Relaxed surfaces of Ti3Zn2O (P4132)

Miller indices refer to the conventional cell with roughly a = 6.9 Å. A slab's termination, or an adsorbate's site, needn't be the most stable one. Unless it was free, the lattice is the bulk crystal's, which may come from another functional.

A (221) slab (16 O, 48 Ti and 32 Zn atoms, net moment 6.6 μB), relaxed in RPBE with the first 44 atoms held:
96
Lattice="9.7745 0 0 4.8873 14.6618 0 0 0 23.7934" pbc="T T F"
O 10.996 11.404 10.23
Ti 5.305 13.858 10.244
Ti 8.97 10.708 10.427
Ti 6.913 2.732 10.609
Ti 6.109 7.609 10.594
Zn 12.218 14.551 10.596
Zn 8.034 5.356 10.684
Zn 4.887 0.58 10.841
Zn 9.775 3.493 10.771
Ti 3.248 6.913 10.791
O 7.331 9.367 10.806
Ti 11.383 9.367 10.806
Ti 13.022 11.821 10.82
Zn 8.034 13.378 10.928
Ti 2.026 1.34 11.003
Zn 2.444 4.184 11.015
Ti 6.109 11.125 11.017
Ti 8.97 8.027 11.185
Ti 5.305 4.877 11.367
O 10.996 7.331 11.382
Zn 9.071 1.284 11.836
O 4.887 12.625 11.958
Ti 10.61 12.625 11.958
Zn 4.184 9.305 12.08
O 6.109 3.258 12.534
Ti 10.192 5.712 12.548
Ti 4.083 2.562 12.731
Zn 7.331 6.405 12.9
Ti 6.913 9.249 12.913
Ti 6.109 14.126 12.898
Zn 8.034 11.873 12.988
O 2.444 1.222 13.11
Ti 6.496 1.222 13.11
Ti 8.135 3.676 13.124
Zn 4.887 7.096 13.144
Zn 9.775 10.009 13.075
Ti 13.022 13.43 13.095
Zn 3.147 5.233 13.232
Ti 1.222 2.98 13.321
Ti 11.801 7.857 13.307
Zn 12.218 10.7 13.319
Ti 8.97 14.543 13.489
Ti 5.305 11.393 13.671
O 10.996 13.847 13.686
Ti 5.632 14.501 7.465
Zn 9.116 10.954 7.589
O 9.788 14.584 7.73
O 11.043 4.7 8.078
Ti 5.15 7.306 8.066
Ti 9.014 4.168 8.253
Zn 12.263 7.998 8.282
Zn 12.94 13.578 8.313
Ti 6.137 1.259 8.376
O 7.412 2.882 8.356
Ti 11.752 10.791 8.397
Zn 4.859 11.643 8.428
Ti 3.205 0.315 8.529
Ti 1.592 2.766 8.468
Zn 7.939 6.773 8.501
Zn 9.778 8.652 8.51
Ti 3.271 5.26 8.563
Zn 7.262 12.344 8.641
Ti 6.112 4.582 8.737
Ti 7.028 9.419 8.734
Ti 8.979 1.525 8.953
Ti 10.274 13.092 9.004
O 1.213 0.837 9.157
Ti 10.652 6.15 9.543
Zn 4.219 9.45 9.507
Zn 4.164 2.787 9.624
O 4.888 6.084 9.708
O 9.778 4.509 14.206
Zn 9.051 7.818 14.304
Zn 9.109 1.146 14.409
Ti 5.759 4.415 14.372
Ti 10.222 12.178 14.822
O 6.056 9.707 14.909
Ti 4.144 9.071 14.962
Ti 2.163 1.163 15.181
Ti 10.996 6.009 15.18
Zn 7.309 12.979 15.19
Ti 6.484 7.685 15.311
Ti 7.961 10.268 15.258
Zn 4.895 1.905 15.42
Zn 3.049 3.804 15.41
Ti 8.161 5.307 15.366
Zn 4.847 13.585 15.428
Ti 11.05 9.367 15.497
Ti 11.741 14.458 15.525
Zn 7.381 2.573 15.631
Ti 4.101 6.408 15.649
O 12.295 7.719 15.552
Zn 12.821 11.7 15.623
Ti 10.042 3.289 15.845
O 6.135 5.824 15.854
Zn 9.156 14.214 16.382

A (221) slab (16 O, 48 Ti and 32 Zn atoms, net moment 6.5 μB), relaxed in RPBE with the first 58 atoms held:
96
Lattice="9.7745 0 0 4.8873 14.6618 0 0 0 23.7934" pbc="T T F"
Ti 5.632 14.501 6.215
Zn 9.116 10.954 6.339
O 9.788 14.584 6.48
O 11.043 4.7 6.828
Ti 5.15 7.306 6.816
Ti 9.014 4.168 7.003
Zn 12.263 7.998 7.032
Ti 6.137 1.259 7.126
O 7.412 2.882 7.106
Ti 11.752 10.791 7.147
Zn 12.94 13.578 7.063
Ti 1.592 2.766 7.218
Zn 4.859 11.643 7.178
Ti 3.205 0.315 7.279
Ti 3.271 5.26 7.313
Zn 7.939 6.773 7.251
Zn 9.778 8.652 7.26
Zn 7.262 12.344 7.391
Ti 6.112 4.582 7.487
Ti 7.028 9.419 7.484
Ti 8.979 1.525 7.703
Ti 10.274 13.092 7.754
O 1.213 0.837 7.907
Ti 10.652 6.15 8.293
Zn 4.219 9.45 8.257
Zn 4.164 2.787 8.374
O 4.888 6.084 8.458
O 10.996 11.404 8.98
Ti 5.305 13.858 8.994
Ti 8.97 10.708 9.177
Ti 6.109 7.609 9.344
Zn 12.218 14.551 9.346
Ti 6.913 2.732 9.359
Zn 8.034 5.356 9.434
Zn 9.775 3.493 9.521
Ti 3.248 6.913 9.541
Zn 4.887 0.58 9.591
O 7.331 9.367 9.556
Ti 11.383 9.367 9.556
Ti 13.022 11.821 9.57
Zn 8.034 13.378 9.678
Ti 2.026 1.34 9.753
Zn 2.444 4.184 9.765
Ti 6.109 11.125 9.767
Ti 8.97 8.027 9.935
Ti 5.305 4.877 10.117
O 10.996 7.331 10.132
Zn 9.071 1.284 10.586
O 4.887 12.625 10.708
Ti 10.61 12.625 10.708
Zn 4.184 9.305 10.83
O 6.109 3.258 11.284
Ti 10.192 5.712 11.298
Ti 4.083 2.562 11.481
Ti 6.109 14.126 11.648
Zn 7.331 6.405 11.65
Ti 6.913 9.249 11.663
Zn 8.034 11.873 11.738
O 2.45 1.236 11.846
Zn 4.878 7.089 11.846
Zn 9.759 9.984 11.838
Ti 6.503 1.224 11.882
Ti 8.124 3.685 11.866
Ti 13.013 13.396 11.884
Zn 3.169 5.22 11.996
Ti 1.219 2.983 12.051
Ti 11.787 7.843 12.08
Zn 12.223 10.667 12.059
Ti 8.979 14.556 12.23
O 10.99 13.845 12.403
Ti 5.337 11.369 12.518
O 9.777 4.503 12.951
Ti 5.758 4.403 13.123
Zn 9.046 7.807 13.067
Zn 9.112 1.139 13.153
Ti 10.233 12.174 13.558
Ti 4.141 9.052 13.711
O 6.064 9.683 13.691
Ti 2.163 1.163 13.918
Ti 10.991 5.998 13.937
Zn 7.315 12.976 13.94
Ti 6.476 7.668 14.045
Ti 7.971 10.276 14.008
Ti 8.162 5.299 14.116
Zn 4.895 1.9 14.17
Zn 3.047 3.794 14.165
Zn 4.856 13.589 14.19
O 12.292 7.71 14.311
Ti 11.045 9.36 14.259
Ti 11.74 14.446 14.268
Zn 7.385 2.568 14.377
Ti 4.097 6.398 14.384
Zn 12.827 11.685 14.361
Ti 10.044 3.281 14.588
O 6.129 5.814 14.598
Zn 9.161 14.209 15.121

A (221) slab (16 O, 48 Ti and 32 Zn atoms, net moment 6.6 μB), relaxed in RPBE with the first 62 atoms held:
96
Lattice="9.7745 0 0 4.8873 14.6618 0 0 0 23.7934" pbc="T T F"
Zn 9.156 14.214 6.161
Ti 10.042 3.289 6.698
O 6.135 5.824 6.689
Zn 7.381 2.573 6.912
Ti 4.101 6.408 6.895
Zn 12.821 11.7 6.921
O 12.295 7.719 6.991
Ti 11.05 9.367 7.046
Ti 11.741 14.458 7.019
Zn 4.895 1.905 7.123
Zn 3.049 3.804 7.133
Zn 4.847 13.585 7.115
Ti 8.161 5.307 7.178
Ti 6.484 7.685 7.233
Ti 7.961 10.268 7.286
Ti 2.163 1.163 7.363
Ti 10.996 6.009 7.364
Zn 7.309 12.979 7.354
Ti 4.144 9.071 7.582
O 6.056 9.707 7.634
Ti 10.222 12.178 7.721
Zn 9.109 1.146 8.134
Ti 5.759 4.415 8.172
Zn 9.051 7.818 8.239
O 9.778 4.509 8.338
Ti 5.305 11.393 8.872
O 10.996 13.847 8.858
Ti 8.97 14.543 9.055
Ti 1.222 2.98 9.222
Ti 11.801 7.857 9.237
Zn 12.218 10.7 9.224
Zn 3.147 5.233 9.312
O 2.444 1.222 9.434
Ti 6.496 1.222 9.434
Ti 8.135 3.676 9.419
Zn 4.887 7.096 9.399
Ti 13.022 13.43 9.448
Zn 9.775 10.009 9.468
Zn 7.331 6.405 9.643
Ti 6.913 9.249 9.631
Zn 8.034 11.873 9.556
Ti 6.109 14.126 9.645
Ti 4.083 2.562 9.813
O 6.109 3.258 10.01
Ti 10.192 5.712 9.995
Zn 4.184 9.305 10.463
O 4.887 12.625 10.586
Ti 10.61 12.625 10.586
Zn 9.071 1.284 10.708
Ti 5.305 4.877 11.176
O 10.996 7.331 11.162
Ti 8.97 8.027 11.358
Ti 2.026 1.34 11.541
Zn 2.444 4.184 11.528
Ti 6.109 11.125 11.526
Zn 8.034 13.378 11.615
Zn 4.887 0.58 11.703
O 7.331 9.367 11.738
Ti 11.383 9.367 11.738
Ti 13.022 11.821 11.723
Zn 9.775 3.493 11.772
Ti 3.248 6.913 11.752
Zn 8.062 5.367 11.872
Ti 6.11 7.607 11.935
Ti 6.922 2.751 11.952
Zn 12.209 14.569 11.963
Ti 8.965 10.719 12.144
O 10.989 11.432 12.303
Ti 5.311 13.857 12.305
O 4.892 6.086 12.833
Zn 4.166 2.79 12.919
Ti 10.653 6.156 13.002
Zn 4.217 9.453 13.033
O 1.214 0.841 13.39
Ti 10.27 13.105 13.547
Ti 8.98 1.529 13.596
Ti 6.113 4.588 13.81
Ti 7.02 9.421 13.809
Zn 7.26 12.351 13.906
Ti 3.205 0.322 14.018
Ti 3.273 5.263 13.981
Zn 7.938 6.781 14.049
Zn 9.777 8.658 14.033
Ti 1.594 2.77 14.075
Ti 11.743 10.799 14.134
Zn 4.858 11.644 14.115
Ti 6.135 1.267 14.173
O 7.414 2.888 14.197
Zn 12.94 13.578 14.233
Ti 9.016 4.173 14.292
Zn 12.264 8.002 14.261
O 11.045 4.705 14.464
Ti 5.152 7.311 14.472
O 9.786 14.595 14.823
Zn 9.112 10.959 14.96
Ti 5.633 14.503 15.081

A (221) slab with H added as an adsorbate (1 H, 16 O, 48 Ti and 32 Zn atoms, net moment 4.7 μB), relaxed in RPBE with the first 58 atoms held:
97
Lattice="9.7745 0 0 4.8873 14.6618 0 0 0 23.7934" pbc="T T F"
Ti 5.632 14.501 6.215
Zn 9.116 10.954 6.339
O 9.788 14.584 6.48
O 11.043 4.7 6.828
Ti 5.15 7.306 6.816
Ti 9.014 4.168 7.003
Zn 12.263 7.998 7.032
Ti 6.137 1.259 7.126
O 7.412 2.882 7.106
Ti 11.752 10.791 7.147
Zn 12.94 13.578 7.063
Ti 1.592 2.766 7.218
Zn 4.859 11.643 7.178
Ti 3.205 0.315 7.279
Ti 3.271 5.26 7.313
Zn 7.939 6.773 7.251
Zn 9.778 8.652 7.26
Zn 7.262 12.344 7.391
Ti 6.112 4.582 7.487
Ti 7.028 9.419 7.484
Ti 8.979 1.525 7.703
Ti 10.274 13.092 7.754
O 1.213 0.837 7.907
Ti 10.652 6.15 8.293
Zn 4.219 9.45 8.257
Zn 4.164 2.787 8.374
O 4.888 6.084 8.458
O 10.996 11.404 8.98
Ti 5.305 13.858 8.994
Ti 8.97 10.708 9.177
Ti 6.109 7.609 9.344
Zn 12.218 14.551 9.346
Ti 6.913 2.732 9.359
Zn 8.034 5.356 9.434
Zn 9.775 3.493 9.521
Ti 3.248 6.913 9.541
Zn 4.887 0.58 9.591
O 7.331 9.367 9.556
Ti 11.383 9.367 9.556
Ti 13.022 11.821 9.57
Zn 8.034 13.378 9.678
Ti 2.026 1.34 9.753
Zn 2.444 4.184 9.765
Ti 6.109 11.125 9.767
Ti 8.97 8.027 9.935
Ti 5.305 4.877 10.117
O 10.996 7.331 10.132
Zn 9.071 1.284 10.586
O 4.887 12.625 10.708
Ti 10.61 12.625 10.708
Zn 4.184 9.305 10.83
O 6.109 3.258 11.284
Ti 10.192 5.712 11.298
Ti 4.083 2.562 11.481
Ti 6.109 14.126 11.648
Zn 7.331 6.405 11.65
Ti 6.913 9.249 11.663
Zn 8.034 11.873 11.738
O 2.453 1.234 11.845
Zn 4.879 7.091 11.844
Zn 9.758 9.979 11.817
Ti 6.501 1.228 11.884
Ti 8.123 3.686 11.866
Ti 13.011 13.393 11.883
Zn 3.169 5.222 11.996
Ti 1.218 2.983 12.051
Ti 11.787 7.847 12.076
Zn 12.215 10.664 12.063
Ti 8.984 14.549 12.238
O 10.989 13.835 12.406
Ti 5.348 11.37 12.528
O 9.777 4.507 12.952
Ti 5.756 4.408 13.121
Zn 9.047 7.809 13.054
Zn 9.112 1.142 13.154
Ti 10.206 12.136 13.592
Ti 4.144 9.059 13.709
O 6.076 9.689 13.698
Ti 2.165 1.164 13.917
Ti 10.99 6.007 13.937
Zn 7.317 12.981 13.932
Ti 6.477 7.673 14.039
Ti 8.002 10.276 14.002
Ti 8.16 5.304 14.115
Zn 4.894 1.908 14.166
Zn 3.044 3.799 14.167
Zn 4.856 13.591 14.187
O 12.286 7.735 14.3
Ti 11.017 9.374 14.263
Zn 12.831 11.688 14.344
Ti 11.743 14.438 14.261
Zn 7.384 2.57 14.377
Ti 4.09 6.41 14.378
Ti 10.041 3.287 14.588
O 6.124 5.82 14.593
H 9.714 10.732 14.875
Zn 9.172 14.222 15.114

A (221) slab with OH added as an adsorbate (1 H, 17 O, 48 Ti and 32 Zn atoms, net moment 4.2 μB), relaxed in RPBE with the first 58 atoms held:
98
Lattice="9.7745 0 0 4.8873 14.6618 0 0 0 23.7934" pbc="T T F"
Ti 5.632 14.501 6.215
Zn 9.116 10.954 6.339
O 9.788 14.584 6.48
O 11.043 4.7 6.828
Ti 5.15 7.306 6.816
Ti 9.014 4.168 7.003
Zn 12.263 7.998 7.032
Ti 6.137 1.259 7.126
O 7.412 2.882 7.106
Ti 11.752 10.791 7.147
Zn 12.94 13.578 7.063
Ti 1.592 2.766 7.218
Zn 4.859 11.643 7.178
Ti 3.205 0.315 7.279
Ti 3.271 5.26 7.313
Zn 7.939 6.773 7.251
Zn 9.778 8.652 7.26
Zn 7.262 12.344 7.391
Ti 6.112 4.582 7.487
Ti 7.028 9.419 7.484
Ti 8.979 1.525 7.703
Ti 10.274 13.092 7.754
O 1.213 0.837 7.907
Ti 10.652 6.15 8.293
Zn 4.219 9.45 8.257
Zn 4.164 2.787 8.374
O 4.888 6.084 8.458
O 10.996 11.404 8.98
Ti 5.305 13.858 8.994
Ti 8.97 10.708 9.177
Ti 6.109 7.609 9.344
Zn 12.218 14.551 9.346
Ti 6.913 2.732 9.359
Zn 8.034 5.356 9.434
Zn 9.775 3.493 9.521
Ti 3.248 6.913 9.541
Zn 4.887 0.58 9.591
O 7.331 9.367 9.556
Ti 11.383 9.367 9.556
Ti 13.022 11.821 9.57
Zn 8.034 13.378 9.678
Ti 2.026 1.34 9.753
Zn 2.444 4.184 9.765
Ti 6.109 11.125 9.767
Ti 8.97 8.027 9.935
Ti 5.305 4.877 10.117
O 10.996 7.331 10.132
Zn 9.071 1.284 10.586
O 4.887 12.625 10.708
Ti 10.61 12.625 10.708
Zn 4.184 9.305 10.83
O 6.109 3.258 11.284
Ti 10.192 5.712 11.298
Ti 4.083 2.562 11.481
Ti 6.109 14.126 11.648
Zn 7.331 6.405 11.65
Ti 6.913 9.249 11.663
Zn 8.034 11.873 11.738
O 2.451 1.238 11.845
Zn 4.882 7.091 11.845
Zn 9.755 9.982 11.833
Ti 6.498 1.225 11.884
Ti 8.122 3.684 11.866
Ti 13.009 13.391 11.885
Zn 3.17 5.222 11.993
Ti 1.216 2.984 12.051
Ti 11.803 7.84 12.07
Zn 12.207 10.656 12.077
Ti 8.979 14.552 12.235
O 10.983 13.833 12.41
Ti 5.344 11.373 12.513
O 9.777 4.506 12.95
Zn 9.053 7.807 13.049
Ti 5.756 4.411 13.119
Zn 9.108 1.145 13.151
Ti 10.244 12.165 13.594
Ti 4.163 9.057 13.709
O 6.08 9.698 13.679
Ti 2.165 1.166 13.92
Ti 10.986 6.011 13.934
Zn 7.311 12.996 13.919
Ti 6.49 7.677 14.048
Ti 7.975 10.265 14.033
Ti 8.163 5.303 14.112
Zn 4.893 1.916 14.161
Zn 3.043 3.803 14.166
Zn 4.866 13.606 14.19
O 12.294 7.73 14.301
Ti 11.035 9.339 14.281
Zn 12.877 11.693 14.319
Ti 11.736 14.433 14.266
Zn 7.381 2.572 14.377
Ti 4.09 6.413 14.375
Ti 10.039 3.283 14.586
O 6.127 5.825 14.592
O 9.677 10.671 15.149
Zn 9.159 14.255 15.112
H 9.745 11.13 16.005

A (221) slab with N added as an adsorbate (1 N, 16 O, 48 Ti and 32 Zn atoms, net moment 3.2 μB), relaxed in RPBE with the first 58 atoms held:
97
Lattice="9.7745 0 0 4.8873 14.6618 0 0 0 23.7934" pbc="T T F"
Ti 5.632 14.501 6.215
Zn 9.116 10.954 6.339
O 9.788 14.584 6.48
O 11.043 4.7 6.828
Ti 5.15 7.306 6.816
Ti 9.014 4.168 7.003
Zn 12.263 7.998 7.032
Ti 6.137 1.259 7.126
O 7.412 2.882 7.106
Ti 11.752 10.791 7.147
Zn 12.94 13.578 7.063
Ti 1.592 2.766 7.218
Zn 4.859 11.643 7.178
Ti 3.205 0.315 7.279
Ti 3.271 5.26 7.313
Zn 7.939 6.773 7.251
Zn 9.778 8.652 7.26
Zn 7.262 12.344 7.391
Ti 6.112 4.582 7.487
Ti 7.028 9.419 7.484
Ti 8.979 1.525 7.703
Ti 10.274 13.092 7.754
O 1.213 0.837 7.907
Ti 10.652 6.15 8.293
Zn 4.219 9.45 8.257
Zn 4.164 2.787 8.374
O 4.888 6.084 8.458
O 10.996 11.404 8.98
Ti 5.305 13.858 8.994
Ti 8.97 10.708 9.177
Ti 6.109 7.609 9.344
Zn 12.218 14.551 9.346
Ti 6.913 2.732 9.359
Zn 8.034 5.356 9.434
Zn 9.775 3.493 9.521
Ti 3.248 6.913 9.541
Zn 4.887 0.58 9.591
O 7.331 9.367 9.556
Ti 11.383 9.367 9.556
Ti 13.022 11.821 9.57
Zn 8.034 13.378 9.678
Ti 2.026 1.34 9.753
Zn 2.444 4.184 9.765
Ti 6.109 11.125 9.767
Ti 8.97 8.027 9.935
Ti 5.305 4.877 10.117
O 10.996 7.331 10.132
Zn 9.071 1.284 10.586
O 4.887 12.625 10.708
Ti 10.61 12.625 10.708
Zn 4.184 9.305 10.83
O 6.109 3.258 11.284
Ti 10.192 5.712 11.298
Ti 4.083 2.562 11.481
Ti 6.109 14.126 11.648
Zn 7.331 6.405 11.65
Ti 6.913 9.249 11.663
Zn 8.034 11.873 11.738
O 2.449 1.239 11.842
Zn 4.878 7.088 11.845
Zn 9.749 9.969 11.776
Ti 6.5 1.226 11.89
Ti 8.125 3.683 11.865
Ti 13.006 13.39 11.899
Ti 1.22 2.987 12.049
Zn 3.168 5.223 11.991
Ti 11.769 7.85 12.074
Zn 12.197 10.652 12.084
Ti 8.972 14.559 12.234
O 10.98 13.838 12.428
Ti 5.338 11.364 12.518
O 9.78 4.503 12.95
Zn 9.112 1.151 13.146
Ti 5.761 4.413 13.115
Zn 9.046 7.802 13.053
Ti 10.249 12.174 13.644
Ti 4.143 9.047 13.715
O 6.062 9.666 13.671
Ti 2.159 1.172 13.918
Ti 10.996 5.993 13.939
Zn 7.304 13.004 13.911
Ti 8.169 5.303 14.111
Ti 6.484 7.672 14.056
Ti 7.978 10.301 14.078
Zn 4.898 1.941 14.165
Zn 3.044 3.8 14.163
Zn 4.87 13.611 14.191
O 12.292 7.684 14.308
Ti 11.02 9.324 14.346
Zn 12.901 11.679 14.324
Ti 11.768 14.473 14.275
Zn 7.387 2.587 14.382
Ti 4.105 6.393 14.379
Ti 10.04 3.284 14.593
O 6.137 5.819 14.595
N 9.718 10.645 14.745
Zn 9.156 14.301 15.087

A (221) slab (16 O, 48 Ti and 32 Zn atoms, net moment 6.5 μB), relaxed in RPBE with the first 48 atoms held:
96
Lattice="9.7745 0 0 4.8873 14.6618 0 0 0 23.7934" pbc="T T F"
Ti 5.632 14.501 6.215
Zn 9.116 10.954 6.339
O 9.788 14.584 6.48
O 11.043 4.7 6.828
Ti 5.15 7.306 6.816
Ti 9.014 4.168 7.003
Zn 12.263 7.998 7.032
Ti 6.137 1.259 7.126
O 7.412 2.882 7.106
Ti 11.752 10.791 7.147
Zn 12.94 13.578 7.063
Ti 1.592 2.766 7.218
Zn 4.859 11.643 7.178
Ti 3.205 0.315 7.279
Ti 3.271 5.26 7.313
Zn 7.939 6.773 7.251
Zn 9.778 8.652 7.26
Zn 7.262 12.344 7.391
Ti 6.112 4.582 7.487
Ti 7.028 9.419 7.484
Ti 8.979 1.525 7.703
Ti 10.274 13.092 7.754
O 1.213 0.837 7.907
Ti 10.652 6.15 8.293
Zn 4.219 9.45 8.257
Zn 4.164 2.787 8.374
O 4.888 6.084 8.458
O 10.996 11.404 8.98
Ti 5.305 13.858 8.994
Ti 8.97 10.708 9.177
Ti 6.109 7.609 9.344
Zn 12.218 14.551 9.346
Ti 6.913 2.732 9.359
Zn 8.034 5.356 9.434
Zn 9.775 3.493 9.521
Ti 3.248 6.913 9.541
Zn 4.887 0.58 9.591
O 7.331 9.367 9.556
Ti 11.383 9.367 9.556
Ti 13.022 11.821 9.57
Zn 8.034 13.378 9.678
Ti 2.026 1.34 9.753
Zn 2.444 4.184 9.765
Ti 6.109 11.125 9.767
Ti 8.97 8.027 9.935
Ti 5.305 4.877 10.117
O 10.996 7.331 10.132
Zn 9.071 1.284 10.586
O 4.894 12.601 10.737
Ti 10.613 12.617 10.687
Zn 4.198 9.321 10.831
O 6.091 3.261 11.308
Ti 10.181 5.722 11.272
Ti 4.081 2.582 11.521
Zn 7.354 6.425 11.622
Ti 6.925 9.262 11.637
Zn 8.034 11.878 11.717
Ti 6.112 14.124 11.658
O 2.448 1.24 11.847
Zn 4.886 7.093 11.84
Zn 9.763 9.989 11.832
Ti 6.502 1.224 11.879
Ti 8.117 3.688 11.863
Ti 13.013 13.394 11.883
Ti 1.216 2.99 12.049
Zn 3.167 5.231 11.991
Ti 11.792 7.846 12.075
Zn 12.224 10.667 12.057
Ti 8.981 14.56 12.225
O 10.99 13.843 12.391
Ti 5.347 11.368 12.529
O 9.774 4.513 12.937
Ti 5.763 4.419 13.132
Zn 9.051 7.816 13.059
Zn 9.112 1.142 13.155
Ti 10.235 12.178 13.548
Ti 4.144 9.057 13.707
O 6.072 9.685 13.678
Ti 2.164 1.169 13.918
Ti 10.991 6.004 13.923
Zn 7.321 12.977 13.934
Ti 6.482 7.674 14.029
Ti 7.98 10.284 13.997
Ti 8.167 5.31 14.107
Zn 4.899 1.903 14.181
Zn 3.047 3.803 14.16
Zn 4.857 13.59 14.192
O 12.292 7.717 14.308
Ti 11.047 9.363 14.254
Ti 11.739 14.449 14.262
Zn 7.387 2.573 14.38
Ti 4.098 6.407 14.38
Zn 12.828 11.686 14.358
Ti 10.043 3.293 14.581
O 6.133 5.828 14.598
Zn 9.163 14.21 15.117

A (221) slab (16 O, 48 Ti and 32 Zn atoms, net moment 6.5 μB), relaxed in RPBE with the first 48 atoms held:
96
Lattice="9.7745 0 0 4.8873 14.6618 0 0 0 23.7934" pbc="T T F"
Zn 9.156 14.214 6.161
Ti 10.042 3.289 6.698
O 6.135 5.824 6.689
Zn 7.381 2.573 6.912
Ti 4.101 6.408 6.895
Zn 12.821 11.7 6.921
O 12.295 7.719 6.991
Ti 11.05 9.367 7.046
Ti 11.741 14.458 7.019
Zn 4.895 1.905 7.123
Zn 3.049 3.804 7.133
Zn 4.847 13.585 7.115
Ti 8.161 5.307 7.178
Ti 6.484 7.685 7.233
Ti 7.961 10.268 7.286
Ti 2.163 1.163 7.363
Ti 10.996 6.009 7.364
Zn 7.309 12.979 7.354
Ti 4.144 9.071 7.582
O 6.056 9.707 7.634
Ti 10.222 12.178 7.721
Zn 9.109 1.146 8.134
Ti 5.759 4.415 8.172
Zn 9.051 7.818 8.239
O 9.778 4.509 8.338
Ti 5.305 11.393 8.872
O 10.996 13.847 8.858
Ti 8.97 14.543 9.055
Ti 1.222 2.98 9.222
Ti 11.801 7.857 9.237
Zn 12.218 10.7 9.224
Zn 3.147 5.233 9.312
O 2.444 1.222 9.434
Ti 6.496 1.222 9.434
Ti 8.135 3.676 9.419
Zn 4.887 7.096 9.399
Ti 13.022 13.43 9.448
Zn 9.775 10.009 9.468
Zn 7.331 6.405 9.643
Ti 6.913 9.249 9.631
Zn 8.034 11.873 9.556
Ti 6.109 14.126 9.645
Ti 4.083 2.562 9.813
O 6.109 3.258 10.01
Ti 10.192 5.712 9.995
Zn 4.184 9.305 10.463
O 4.887 12.625 10.586
Ti 10.61 12.625 10.586
Zn 9.071 1.268 10.685
Ti 5.286 4.864 11.158
O 10.974 7.324 11.193
Ti 8.966 8.016 11.402
Ti 2.06 1.324 11.506
Zn 2.465 4.151 11.5
Ti 6.104 11.114 11.543
Zn 8.043 13.36 11.634
Zn 4.868 0.614 11.653
Zn 9.789 3.493 11.728
Ti 3.224 6.893 11.739
O 7.343 9.358 11.742
Ti 11.374 9.368 11.773
Ti 13.004 11.84 11.759
Ti 6.929 2.751 11.941
Zn 8.059 5.359 11.866
Ti 6.103 7.605 11.933
Zn 12.195 14.575 11.956
Ti 8.962 10.717 12.15
O 10.979 11.426 12.313
Ti 5.316 13.857 12.299
O 4.883 6.081 12.818
Zn 4.171 2.788 12.915
Ti 10.655 6.143 13.015
Zn 4.216 9.451 13.038
O 1.219 0.844 13.359
Ti 10.275 13.104 13.535
Ti 8.985 1.53 13.573
Ti 6.112 4.585 13.796
Ti 7.021 9.413 13.815
Zn 7.255 12.349 13.917
Ti 3.204 0.322 14.003
Ti 3.278 5.251 13.968
Zn 7.937 6.771 14.046
Ti 1.597 2.758 14.058
Zn 9.775 8.655 14.058
Zn 4.855 11.648 14.121
Ti 6.14 1.273 14.157
O 7.418 2.885 14.187
Ti 11.744 10.802 14.155
Zn 12.944 13.592 14.225
Ti 9.019 4.162 14.271
Zn 12.266 7.995 14.265
O 11.05 4.688 14.457
Ti 5.148 7.297 14.467
O 9.79 14.598 14.8
Zn 9.113 10.965 14.969
Ti 5.636 14.525 15.07

A (221) slab with H added as an adsorbate (1 H, 16 O, 48 Ti and 32 Zn atoms, net moment 4.7 μB), relaxed in RPBE with the first 48 atoms held:
97
Lattice="9.7745 0 0 4.8873 14.6618 0 0 0 23.7934" pbc="T T F"
Ti 5.632 14.501 6.215
Zn 9.116 10.954 6.339
O 9.788 14.584 6.48
O 11.043 4.7 6.828
Ti 5.15 7.306 6.816
Ti 9.014 4.168 7.003
Zn 12.263 7.998 7.032
Ti 6.137 1.259 7.126
O 7.412 2.882 7.106
Ti 11.752 10.791 7.147
Zn 12.94 13.578 7.063
Ti 1.592 2.766 7.218
Zn 4.859 11.643 7.178
Ti 3.205 0.315 7.279
Ti 3.271 5.26 7.313
Zn 7.939 6.773 7.251
Zn 9.778 8.652 7.26
Zn 7.262 12.344 7.391
Ti 6.112 4.582 7.487
Ti 7.028 9.419 7.484
Ti 8.979 1.525 7.703
Ti 10.274 13.092 7.754
O 1.213 0.837 7.907
Ti 10.652 6.15 8.293
Zn 4.219 9.45 8.257
Zn 4.164 2.787 8.374
O 4.888 6.084 8.458
O 10.996 11.404 8.98
Ti 5.305 13.858 8.994
Ti 8.97 10.708 9.177
Ti 6.109 7.609 9.344
Zn 12.218 14.551 9.346
Ti 6.913 2.732 9.359
Zn 8.034 5.356 9.434
Zn 9.775 3.493 9.521
Ti 3.248 6.913 9.541
Zn 4.887 0.58 9.591
O 7.331 9.367 9.556
Ti 11.383 9.367 9.556
Ti 13.022 11.821 9.57
Zn 8.034 13.378 9.678
Ti 2.026 1.34 9.753
Zn 2.444 4.184 9.765
Ti 6.109 11.125 9.767
Ti 8.97 8.027 9.935
Ti 5.305 4.877 10.117
O 10.996 7.331 10.132
Zn 9.071 1.284 10.586
O 4.896 12.6 10.741
Ti 10.613 12.612 10.696
Zn 4.197 9.327 10.834
O 6.091 3.262 11.307
Ti 10.18 5.724 11.273
Ti 4.08 2.582 11.522
Zn 7.354 6.426 11.621
Ti 6.927 9.263 11.636
Zn 8.037 11.873 11.717
Ti 6.113 14.126 11.658
O 2.452 1.239 11.846
Zn 4.887 7.097 11.837
Zn 9.763 9.983 11.813
Ti 6.5 1.229 11.883
Ti 8.116 3.691 11.863
Ti 13.013 13.39 11.883
Ti 1.215 2.99 12.049
Zn 3.167 5.234 11.991
Ti 11.793 7.85 12.072
Zn 12.216 10.664 12.064
Ti 8.987 14.552 12.233
O 10.99 13.834 12.397
Ti 5.36 11.371 12.542
O 9.775 4.517 12.938
Zn 9.052 7.818 13.046
Ti 5.761 4.424 13.13
Zn 9.112 1.145 13.156
Ti 10.211 12.14 13.586
Ti 4.149 9.065 13.707
O 6.085 9.691 13.686
Ti 2.167 1.171 13.916
Ti 10.99 6.013 13.924
Zn 7.324 12.981 13.926
Ti 6.483 7.68 14.021
Ti 8.01 10.284 13.993
Ti 8.166 5.316 14.105
Zn 4.898 1.912 14.176
Zn 3.045 3.808 14.161
Zn 4.858 13.594 14.19
O 12.288 7.741 14.297
Ti 11.02 9.377 14.26
Zn 12.835 11.689 14.343
Ti 11.743 14.441 14.256
Zn 7.386 2.577 14.38
Ti 4.092 6.419 14.372
Ti 10.041 3.299 14.581
O 6.129 5.835 14.594
H 9.718 10.73 14.876
Zn 9.174 14.224 15.112
